Relaxed point defects in Mg2W3O8 (P63mc)

Each is one defect in a periodic cell, named by the atoms that it adds and removes. Nearby atoms may have rearranged, and its site needn't be the most stable one. Unless it was free, the lattice is the bulk crystal's, which may come from another functional.

W in place of one O atom (Mg12O47W19, charge -1, atomic moments summing to 0.9 μB), loosely relaxed in r2SCAN:
78
Lattice="0 0 9.9552 8.6553 4.9971 0 0 9.9943 0" pbc="T T T"
Mg 2.817 1.627 0.15
Mg 5.828 6.631 0.157
Mg 0 6.747 0.152
O 2.838 3.303 1.283
O 4.372 5.796 1.28
O 1.444 5.876 1.287
O 5.824 8.309 1.278
O 4.291 10.802 1.285
O 7.215 10.883 1.285
O 0.002 3.396 1.431
O 2.954 8.289 1.43
O 5.715 13.291 1.432
O 1.462 0.85 1.497
O 7.196 5.843 1.476
O 8.653 13.305 1.5
W 4.119 4.241 2.46
W 1.619 4.296 2.466
W 2.921 6.434 2.461
W 4.546 9.243 2.461
W 7.043 9.302 2.461
W 5.745 11.44 2.466
W 7.362 4.263 2.638
W 8.648 6.484 2.638
W 1.307 9.245 2.638
O 0.002 4.933 3.623
O 4.293 7.516 3.614
O 4.381 12.521 3.622
O 1.349 2.675 3.694
O 5.658 4.828 3.678
O 1.655 7.472 3.683
O 7.303 7.675 3.679
O 3.015 9.822 3.681
O 7.015 12.486 3.695
O 2.889 4.992 3.904
O 5.777 9.993 3.904
Mg 5.818 6.634 4.431
Mg 0.004 6.695 4.419
Mg 2.855 11.637 4.421
W 0.057 9.956 4.79
Mg 5.659 3.276 5.086
Mg 3.026 8.247 5.072
Mg 8.648 8.446 5.089
O 1.505 9.129 6.031
O 7.157 4.204 6.083
O 8.592 6.681 6.086
O 4.315 4.145 6.315
O 1.418 4.179 6.308
O 2.905 6.665 6.309
O 4.337 9.142 6.31
O 7.226 9.182 6.317
O 5.747 11.672 6.308
O 2.884 1.666 6.404
O 0 6.668 6.403
O 5.758 6.669 6.417
W 0.015 8.56 7.425
W 1.258 10.699 7.428
W 2.861 3.54 7.492
W 1.625 5.736 7.49
W 4.142 5.713 7.497
W 7.377 5.729 7.46
W 5.78 8.547 7.496
W 4.502 10.716 7.49
W 7.023 10.745 7.491
O 1.521 2.429 8.619
O 4.198 2.429 8.635
O 5.771 5.115 8.645
O 4.446 7.429 8.636
O 7.114 7.435 8.64
O 1.334 7.451 8.628
O 2.875 10.112 8.632
O 8.65 10.144 8.636
O 7.315 12.461 8.623
O 2.872 4.995 8.936
O 0.01 9.991 8.883
O 5.769 10.006 8.935
Mg 5.754 3.323 9.436
Mg 0 3.35 9.434
Mg 2.893 8.325 9.433

W in place of one Mg atom (Mg11O48W19, charge +2, atomic moments summing to 1.9 μB), loosely relaxed in r2SCAN:
78
Lattice="0 0 9.9552 8.6553 4.9971 0 0 9.9943 0" pbc="T T T"
Mg 0.002 6.663 0.124
Mg 5.771 6.662 0.123
Mg 2.887 11.66 0.124
O 1.457 0.846 1.317
O 2.878 3.312 1.317
O 1.423 5.832 1.317
O 4.34 5.836 1.301
O 7.2 5.84 1.312
O 0 8.314 1.3
O 5.774 8.309 1.313
O 4.315 10.834 1.3
O 7.233 10.832 1.317
O 5.768 3.329 1.434
O 2.885 8.326 1.434
O 8.654 8.328 1.465
W 1.653 4.285 2.472
W 4.153 4.276 2.484
W 8.653 6.417 2.468
W 2.895 6.455 2.485
W 1.259 9.253 2.483
W 4.499 9.272 2.484
W 6.998 9.282 2.468
W 5.759 11.453 2.484
W 7.393 14.249 2.483
O 4.438 2.564 3.636
O 5.771 4.868 3.635
O 1.555 7.557 3.636
O 4.216 7.561 3.635
O 2.882 9.865 3.636
O 7.1 12.554 3.636
O 1.314 2.567 3.72
O 7.33 7.563 3.709
O 8.651 9.849 3.72
O 2.895 5.002 3.925
O 5.757 9.998 3.923
O 8.653 14.977 3.921
Mg 5.72 6.634 4.454
Mg 0 6.717 4.454
Mg 2.933 11.631 4.454
Mg 5.77 3.331 5.096
Mg 2.885 8.327 5.096
W 8.65 8.326 5.13
O 0.009 1.706 6.273
O 1.405 4.141 6.283
O 4.337 4.155 6.286
O 7.201 4.163 6.287
O 2.882 6.674 6.286
O 7.253 9.148 6.273
O 1.457 9.16 6.287
O 4.321 9.15 6.287
O 5.777 11.673 6.288
O 2.885 1.666 6.418
O 0 6.661 6.418
O 5.777 6.666 6.419
W 2.905 3.532 7.482
W 1.627 5.746 7.482
W 4.143 5.722 7.46
W 7.379 5.712 7.481
W 0.002 8.544 7.46
W 5.751 8.53 7.482
W 1.283 10.709 7.484
W 4.515 10.72 7.46
W 7.031 10.747 7.485
O 1.542 2.441 8.6
O 4.216 2.443 8.622
O 0.001 5.11 8.599
O 5.784 5.125 8.623
O 1.339 7.425 8.622
O 4.446 7.442 8.623
O 7.122 7.442 8.589
O 2.878 10.119 8.623
O 7.319 12.423 8.624
O 2.89 4.998 8.908
O 0.003 9.994 8.908
O 5.772 9.995 8.908
Mg 0.004 3.332 9.441
Mg 5.77 3.332 9.428
Mg 2.887 8.327 9.428

W in place of one Mg atom (Mg11O48W19, charge +3, atomic moments summing to 1 μB), loosely relaxed in r2SCAN:
78
Lattice="0 0 9.9552 8.6553 4.9971 0 0 9.9943 0" pbc="T T T"
Mg 2.885 1.668 0.13
Mg 0.003 6.66 0.129
Mg 5.774 6.663 0.13
O 1.454 0.86 1.328
O 2.868 3.31 1.326
O 1.419 5.827 1.321
O 4.337 5.834 1.295
O 7.202 5.85 1.322
O 0.002 8.319 1.296
O 5.782 8.308 1.322
O 4.319 10.833 1.296
O 7.241 10.826 1.324
O 5.767 3.33 1.433
O 2.883 8.33 1.433
O -0.001 3.331 1.485
W 1.658 4.293 2.479
W 4.154 4.278 2.483
W 8.65 6.413 2.478
W 2.898 6.458 2.483
W 1.259 9.256 2.483
W 4.497 9.275 2.482
W 6.998 9.283 2.475
W 5.759 11.454 2.482
W 7.394 14.247 2.483
O 4.439 2.564 3.632
O 5.771 4.864 3.632
O 1.557 7.561 3.631
O 4.214 7.563 3.631
O 2.883 9.868 3.633
O 7.1 12.554 3.633
O 1.292 2.585 3.791
O 7.34 7.574 3.76
O 8.652 9.837 3.771
O 2.903 5.01 3.927
O 5.753 10.003 3.925
O 8.652 14.97 3.926
Mg 5.702 6.623 4.448
Mg 0.002 6.734 4.451
Mg 2.944 11.628 4.454
Mg 2.884 8.333 5.086
Mg 5.772 13.321 5.087
W 8.64 8.33 5.151
O 0.025 1.721 6.25
O 1.418 4.131 6.236
O 7.276 9.134 6.244
O 4.342 4.15 6.291
O 7.198 4.159 6.286
O 2.883 6.68 6.287
O 4.321 9.147 6.287
O 1.455 9.159 6.289
O 5.778 11.668 6.288
O -0.001 6.657 6.417
O 5.775 6.666 6.416
O 2.888 11.658 6.419
W 2.909 3.527 7.477
W 1.629 5.75 7.473
W 4.138 5.721 7.453
W 7.369 5.706 7.477
W 5.741 8.521 7.484
W 1.285 10.707 7.483
W 4.513 10.718 7.455
W 7.031 10.751 7.486
W 8.654 13.539 7.454
O 1.538 2.447 8.58
O 4.211 2.445 8.615
O 0.005 5.096 8.569
O 5.788 5.127 8.618
O 1.34 7.415 8.613
O 4.449 7.446 8.621
O 7.132 7.447 8.562
O 2.87 10.121 8.619
O 7.313 12.411 8.62
O 0 0.005 8.9
O 2.875 4.99 8.899
O 5.776 9.989 8.903
Mg 5.768 3.331 9.432
Mg 2.882 8.328 9.432
Mg 0.006 3.33 9.454

W in place of one Mg atom (Mg11O48W19, charge +1, atomic moments summing to 2.9 μB), loosely relaxed in r2SCAN:
78
Lattice="0 0 9.9552 8.6553 4.9971 0 0 9.9943 0" pbc="T T T"
Mg 0.002 6.663 0.116
Mg 5.772 6.662 0.116
Mg 2.887 11.659 0.116
O 2.889 3.316 1.308
O 1.432 5.839 1.308
O 4.345 5.839 1.304
O 7.2 5.834 1.308
O 0.001 8.311 1.304
O 5.768 8.313 1.309
O 1.459 10.833 1.31
O 4.314 10.835 1.304
O 7.227 10.837 1.311
O 2.885 8.328 1.433
O 5.771 13.325 1.432
O -0.001 3.33 1.452
W 0.001 1.424 2.465
W 1.65 4.283 2.464
W 4.155 4.275 2.483
W 2.895 6.457 2.484
W 1.26 9.257 2.484
W 4.501 9.271 2.485
W 7.005 9.281 2.465
W 5.763 11.454 2.484
W 7.396 14.252 2.485
O 4.438 2.564 3.637
O 5.773 4.869 3.638
O 1.555 7.557 3.636
O 4.219 7.561 3.638
O 2.884 9.866 3.638
O 7.102 12.554 3.638
O 1.345 2.556 3.665
O 0.001 4.882 3.666
O 7.311 7.551 3.666
O 2.891 5 3.921
O 0 9.986 3.923
O 5.763 9.998 3.923
Mg 5.727 6.637 4.46
Mg 0.001 6.71 4.459
Mg 2.928 11.636 4.458
W -0.001 3.33 5.105
Mg 5.77 3.331 5.108
Mg 2.884 8.328 5.108
O -0.001 1.708 6.305
O 1.405 4.142 6.305
O 4.335 4.159 6.281
O 7.203 4.158 6.283
O 2.885 6.672 6.282
O 7.25 9.139 6.306
O 1.451 9.156 6.282
O 4.318 9.155 6.284
O 5.77 11.67 6.283
O 2.884 1.667 6.418
O 0.001 6.659 6.419
O 5.773 6.664 6.42
W 2.898 3.536 7.484
W 1.628 5.738 7.484
W 4.139 5.72 7.465
W 7.384 5.715 7.484
W 0 8.546 7.464
W 5.757 8.534 7.485
W 1.273 10.713 7.485
W 4.517 10.717 7.465
W 7.029 10.736 7.485
O 1.551 2.436 8.632
O 4.219 2.438 8.625
O 0.001 5.121 8.632
O 5.773 5.121 8.626
O 1.337 7.431 8.625
O 4.438 7.435 8.626
O 7.106 7.433 8.63
O 2.882 10.118 8.626
O 7.319 12.427 8.626
O 2.891 4.999 8.915
O 0.001 9.989 8.915
O 5.767 9.996 8.916
Mg 0 3.331 9.43
Mg 5.771 3.331 9.42
Mg 2.886 8.328 9.42

One interstitial Mg atom (Mg33O128W48, charge +2), loosely relaxed in r2SCAN:
209
Lattice="-8.6553 -4.9971 -9.9552 -8.6553 -4.9971 9.9552 -5.7702 9.9943 -9.9552" pbc="T T T"
W -13.183 4.273 -17.41
O -12.869 2.576 -16.249
Mg -14.43 1.674 -15.477
Mg -11.535 3.339 -14.802
O -17.312 1.68 -13.631
O -11.536 1.685 -13.617
O -12.981 4.168 -13.623
O -10.118 4.155 -13.604
O -14.437 1.677 -13.501
W -18.597 0.728 -12.476
W -16.052 0.727 -12.466
W -12.791 0.729 -12.451
W -14.422 3.549 -12.466
W -11.545 -1.452 -12.434
W -10.276 0.728 -12.436
W -9.921 5.72 -12.425
O -10.218 -2.556 -11.277
O -20.206 0.113 -11.295
O -14.444 0.144 -11.285
O -13.112 2.449 -11.284
O -9.99 2.43 -11.277
O -11.564 5.12 -11.27
O -18.867 2.361 -11.248
O -15.805 2.467 -11.166
O -17.32 0.025 -10.987
O -11.548 0.01 -10.997
O -8.665 4.991 -10.986
Mg -14.422 -1.661 -10.483
Mg -8.668 -1.663 -10.482
Mg -11.532 3.326 -10.485
Mg -17.402 1.794 -10.04
Mg -11.545 -3.332 -9.824
Mg -14.34 1.62 -9.818
Mg -8.651 1.663 -9.827
O -18.699 0.896 -8.66
O -15.92 0.881 -8.658
O -14.495 3.356 -8.662
O -12.982 -4.153 -8.637
O -10.116 -4.153 -8.633
O -11.539 -1.679 -8.636
O -17.316 -1.648 -8.621
O -12.988 0.834 -8.628
O -10.085 0.839 -8.639
O -7.219 0.841 -8.636
O -8.661 3.316 -8.639
O -10.123 5.836 -8.636
O -7.21 5.838 -8.635
O -5.777 8.318 -8.634
O -8.65 -1.664 -8.512
O -20.19 -1.64 -8.51
O -14.435 -1.649 -8.512
O -17.249 3.297 -8.541
O -11.561 3.331 -8.515
W -9.927 -5.723 -7.459
W -14.433 -3.542 -7.46
W -8.667 -3.54 -7.452
W -12.789 -0.734 -7.453
W -10.274 -0.729 -7.457
W -7.027 -0.727 -7.459
W -11.529 1.449 -7.456
W -5.767 1.459 -7.459
W -9.917 4.27 -7.464
W -7.403 4.27 -7.461
W -8.666 6.453 -7.46
W -18.583 -0.709 -7.444
W -16.042 -0.723 -7.442
W -13.167 4.264 -7.447
W -17.301 1.463 -7.33
W -15.686 4.261 -7.331
O -11.553 -5.119 -6.305
O -18.853 -2.411 -6.312
O -15.772 -2.421 -6.306
O -13.104 -2.43 -6.3
O -9.992 -2.431 -6.297
O -7.325 -2.428 -6.303
O -20.192 -0.103 -6.313
O -14.429 -0.118 -6.313
O -8.648 -0.118 -6.306
O -12.888 2.56 -6.318
O -10.219 2.565 -6.301
O -7.103 2.559 -6.305
O -4.437 2.57 -6.305
O -11.561 4.872 -6.311
O -5.776 4.876 -6.301
O -7.333 7.56 -6.305
O -15.95 2.548 -6.218
O -14.436 -4.993 -6.018
O -8.669 -4.998 -6.012
O -17.315 -0.045 -5.973
O -11.532 -0.002 -6.013
O -5.757 -0.003 -6.024
O -8.664 4.996 -6.019
Mg -17.315 -3.329 -5.494
Mg -11.549 -3.328 -5.513
Mg -5.793 -3.32 -5.485
Mg -14.386 1.64 -5.461
Mg -8.66 1.675 -5.505
Mg -11.551 -6.658 -4.859
Mg -8.657 -1.65 -4.851
Mg -5.771 3.332 -4.854
Mg -14.428 -1.677 -4.831
Mg -11.552 3.333 -4.847
O -18.744 -5.837 -3.658
O -10.108 -5.831 -3.676
O -8.637 -3.309 -3.674
O -15.857 -0.84 -3.652
O -13.001 -0.826 -3.663
O -10.088 -0.819 -3.666
O -7.233 -0.827 -3.654
O -17.325 1.674 -3.65
O -11.556 1.69 -3.657
O -5.776 1.689 -3.653
O -10.106 4.147 -3.677
O -12.986 4.152 -3.66
O -7.21 4.17 -3.669
O -4.344 4.162 -3.662
O -15.85 -5.852 -3.64
O -12.947 -5.848 -3.628
O -14.4 -3.337 -3.64
O -4.335 -0.833 -3.648
O -17.299 -3.34 -3.529
O -11.535 -3.324 -3.546
O -5.793 -3.336 -3.521
O -14.434 1.665 -3.515
O -8.66 1.696 -3.533
O -2.896 1.67 -3.525
O -11.542 6.657 -3.546
W -14.399 -6.46 -2.454
W -15.668 -4.281 -2.468
W -13.146 -4.286 -2.454
W -7.395 -4.26 -2.469
W -9.926 -4.242 -2.521
W -17.31 -1.459 -2.476
W -11.543 -1.438 -2.489
W -5.783 -1.445 -2.47
W -16.061 0.725 -2.468
W -12.809 0.734 -2.472
W -10.291 0.739 -2.485
W -7.037 0.738 -2.478
W -4.521 0.734 -2.469
W -14.437 3.545 -2.471
W -8.661 3.543 -2.474
O -15.773 -7.559 -1.326
O -17.31 -4.874 -1.326
O -11.475 -4.823 -1.292
O -15.976 -2.567 -1.323
O -7.123 -2.566 -1.318
O -4.454 -2.562 -1.319
O -12.879 -2.545 -1.328
O -10.197 -2.539 -1.342
O -14.432 0.129 -1.318
O -2.897 0.128 -1.319
O -8.664 0.15 -1.322
O -15.773 2.437 -1.319
O -13.104 2.437 -1.316
O -4.224 2.444 -1.321
O -9.991 2.459 -1.324
O -7.33 2.461 -1.321
O -14.413 -5.003 -1.017
O -8.68 -4.997 -1.032
O -11.539 0.005 -1.039
O -5.787 0.009 -1.03
Mg -14.438 -1.659 -0.525
Mg -2.899 -1.665 -0.523
Mg -8.661 -1.635 -0.527
Mg -11.561 3.328 -0.526
Mg -10.25 -5.806 -0.086
Mg -14.526 -8.323 0.124
Mg -5.778 -3.328 0.139
Mg -11.593 -3.241 0.124
Mg -14.439 1.669 0.133
Mg -8.662 1.679 0.134
O -15.869 -9.157 1.325
O -14.422 -6.685 1.322
O -10.125 -4.237 1.294
O -7.23 -4.163 1.333
O -12.959 -4.149 1.323
O -11.54 -1.658 1.325
O -5.786 -1.677 1.318
O -7.237 0.849 1.32
O -12.998 0.854 1.322
O -10.089 0.855 1.321
O -14.424 -1.662 1.445
O -8.672 -1.673 1.444
O -2.897 -1.663 1.444
W -13.17 -5.718 2.482
W -8.677 -3.532 2.509
W -12.806 -0.711 2.502
W -10.286 -0.707 2.503
W -7.039 -0.719 2.495
W -4.521 -0.725 2.495
W -11.545 1.468 2.497
O -10.005 -2.441 3.639
O -7.341 -2.444 3.641
O -12.874 -7.428 3.688
O -11.542 -5.121 3.688
O -4.232 -2.433 3.65
O -8.662 -0.126 3.663
O -11.545 0.02 3.943
O -8.618 -4.965 3.979
Mg -5.782 -3.327 4.443
Mg -11.556 -3.314 4.47
Mg -8.65 -1.66 5.122
Mg -11.561 -6.653 5.168
O -10.12 -5.832 6.306
O -8.669 -3.316 6.295
W -9.924 -4.265 7.482
W -7.411 -4.272 7.468
O -8.66 -4.99 8.92

One Mg vacancy (Mg31O128W48, charge -2), loosely relaxed in r2SCAN:
207
Lattice="-8.6553 -4.9971 -9.9552 -8.6553 -4.9971 9.9552 -5.7702 9.9943 -9.9552" pbc="T T T"
W -13.166 4.269 -17.427
O -12.88 2.569 -16.263
Mg -14.427 1.667 -15.463
Mg -11.548 3.341 -14.805
O -17.312 1.684 -13.627
O -11.542 1.68 -13.624
O -12.97 4.159 -13.619
O -10.104 4.156 -13.628
O -14.425 1.665 -13.5
O -11.526 6.656 -13.526
W -11.549 -1.455 -12.439
W -18.567 0.729 -12.446
W -16.054 0.734 -12.444
W -12.803 0.733 -12.44
W -10.288 0.728 -12.441
W -14.426 3.565 -12.45
W -9.918 5.728 -12.44
O -10.207 -2.56 -11.285
O -20.198 0.126 -11.286
O -14.427 0.125 -11.287
O -15.761 2.436 -11.281
O -13.091 2.434 -11.282
O -9.991 2.437 -11.286
O -11.524 5.11 -11.298
O -10.187 7.426 -11.298
O -17.313 0.007 -11.001
O -11.545 0.002 -10.997
O -8.652 4.995 -11.001
Mg -14.432 -1.67 -10.494
Mg -8.657 -1.665 -10.497
Mg -11.545 3.34 -10.495
Mg -11.549 -3.335 -9.841
Mg -20.191 1.665 -9.839
Mg -14.428 1.673 -9.841
Mg -8.655 1.673 -9.839
O -12.975 -4.158 -8.651
O -10.11 -4.156 -8.653
O -11.541 -1.678 -8.654
O -21.624 0.839 -8.655
O -18.763 0.838 -8.65
O -10.087 0.846 -8.655
O -7.22 0.846 -8.656
O -14.425 3.321 -8.65
O -8.657 3.323 -8.651
O -17.309 -1.694 -8.649
O -15.854 0.838 -8.648
O -12.998 0.843 -8.65
O -10.123 5.848 -8.649
O -7.203 5.843 -8.648
O -5.771 8.313 -8.65
O -20.195 -1.667 -8.525
O -14.424 -1.666 -8.524
O -8.652 -1.662 -8.532
O -17.306 3.33 -8.525
O -11.542 3.335 -8.525
W -9.915 -5.722 -7.471
W -14.426 -3.551 -7.465
W -8.654 -3.543 -7.477
W -18.566 -0.733 -7.474
W -16.052 -0.734 -7.472
W -12.8 -0.726 -7.471
W -10.282 -0.723 -7.477
W -7.022 -0.721 -7.479
W -17.308 1.451 -7.47
W -11.543 1.458 -7.472
W -5.761 1.46 -7.477
W -15.676 4.274 -7.464
W -13.175 4.275 -7.463
W -9.92 4.279 -7.474
W -7.399 4.277 -7.47
W -8.663 6.457 -7.472
O -11.532 -5.119 -6.313
O -18.864 -2.43 -6.303
O -15.756 -2.431 -6.303
O -13.086 -2.428 -6.314
O -9.988 -2.433 -6.328
O -7.317 -2.433 -6.329
O -20.196 -0.121 -6.32
O -14.423 -0.121 -6.315
O -8.652 -0.12 -6.329
O -15.981 2.556 -6.307
O -12.872 2.555 -6.308
O -10.205 2.562 -6.32
O -7.106 2.563 -6.321
O -4.441 2.562 -6.305
O -11.538 4.87 -6.304
O -5.779 4.874 -6.307
O -7.318 7.561 -6.315
O -14.432 -5 -6.022
O -8.654 -4.994 -6.033
O -17.31 -0.004 -6.029
O -11.539 0.002 -6.033
O -5.764 0.005 -6.037
O -8.661 5.002 -6.029
Mg -17.311 -3.325 -5.509
Mg -11.537 -3.328 -5.521
Mg -5.771 -3.328 -5.522
Mg -14.426 1.667 -5.508
Mg -8.655 1.666 -5.522
Mg -11.536 6.662 -5.509
Mg -11.534 -6.652 -4.851
Mg -14.414 -1.663 -4.851
Mg -8.654 -1.663 -4.862
Mg -11.537 3.323 -4.85
Mg -5.777 3.326 -4.849
O -18.744 -5.839 -3.658
O -15.887 -5.839 -3.662
O -12.98 -5.839 -3.673
O -10.11 -5.835 -3.665
O -14.434 -3.321 -3.673
O -8.656 -3.326 -3.717
O -15.854 -0.841 -3.671
O -12.995 -0.838 -3.665
O -10.095 -0.833 -3.717
O -7.217 -0.833 -3.716
O -4.317 -0.839 -3.664
O -17.304 1.676 -3.671
O -11.541 1.682 -3.664
O -5.772 1.681 -3.664
O -12.973 4.16 -3.668
O -10.11 4.166 -3.673
O -7.202 4.168 -3.671
O -4.343 4.16 -3.666
O -11.556 -3.338 -3.57
O -8.656 1.684 -3.571
O -17.315 -3.332 -3.542
O -14.427 1.669 -3.545
O -2.885 1.668 -3.54
W -14.427 -6.448 -2.49
W -15.684 -4.27 -2.489
W -13.164 -4.267 -2.485
W -9.91 -4.229 -2.494
W -7.401 -4.229 -2.493
W -11.504 -1.468 -2.493
W -5.808 -1.469 -2.493
W -17.31 -1.449 -2.491
W -16.048 0.724 -2.489
W -12.783 0.719 -2.494
W -10.25 0.705 -2.493
W -7.063 0.705 -2.493
W -4.531 0.718 -2.494
W -14.424 3.54 -2.485
W -8.656 3.541 -2.485
O -10.268 -2.595 -1.404
O -7.044 -2.595 -1.403
O -8.657 0.197 -1.403
O -15.762 -7.56 -1.328
O -13.093 -7.556 -1.331
O -17.315 -4.871 -1.328
O -11.56 -4.884 -1.343
O -15.977 -2.561 -1.331
O -12.897 -2.568 -1.343
O -14.428 0.127 -1.326
O -2.884 0.126 -1.324
O -15.761 2.438 -1.332
O -13.094 2.441 -1.327
O -4.219 2.44 -1.324
O -9.993 2.459 -1.343
O -7.32 2.459 -1.342
O -8.656 -4.963 -1.053
O -11.514 -0.014 -1.052
O -5.8 -0.015 -1.052
O -14.429 -4.997 -1.045
Mg -11.537 -6.656 -0.54
Mg -14.42 -1.663 -0.54
Mg -2.893 -1.667 -0.539
Mg -11.537 3.326 -0.54
Mg -11.477 -3.293 0.093
Mg -5.835 -3.295 0.094
Mg -8.656 1.595 0.094
Mg -14.421 1.662 0.114
O -14.418 -6.673 1.299
O -10.114 -4.154 1.323
O -7.198 -4.153 1.324
O -12.956 -4.146 1.303
O -11.541 -1.682 1.324
O -5.772 -1.684 1.323
O -12.993 0.841 1.305
O -10.082 0.843 1.325
O -7.231 0.843 1.324
O -14.426 -1.658 1.43
O -2.886 -1.662 1.431
O -8.657 -1.664 1.549
W -13.158 -5.717 2.478
W -8.657 -3.521 2.485
W -12.793 -0.718 2.492
W -10.265 -0.737 2.485
W -7.049 -0.736 2.485
W -4.52 -0.72 2.49
W -11.542 1.447 2.493
O -12.875 -7.432 3.634
O -11.543 -5.124 3.65
O -9.998 -2.439 3.67
O -7.317 -2.438 3.67
O -4.215 -2.433 3.652
O -8.657 -0.118 3.67
O -8.656 -4.989 3.934
O -11.536 -0.002 3.935
Mg -11.548 -3.334 4.451
Mg -11.55 -6.663 5.106
Mg -8.66 -1.667 5.101
O -10.11 -5.838 6.289
O -8.66 -3.316 6.297
O -5.775 -3.332 6.413
W -9.921 -4.274 7.471
W -7.4 -4.273 7.469
O -8.657 -4.999 8.913
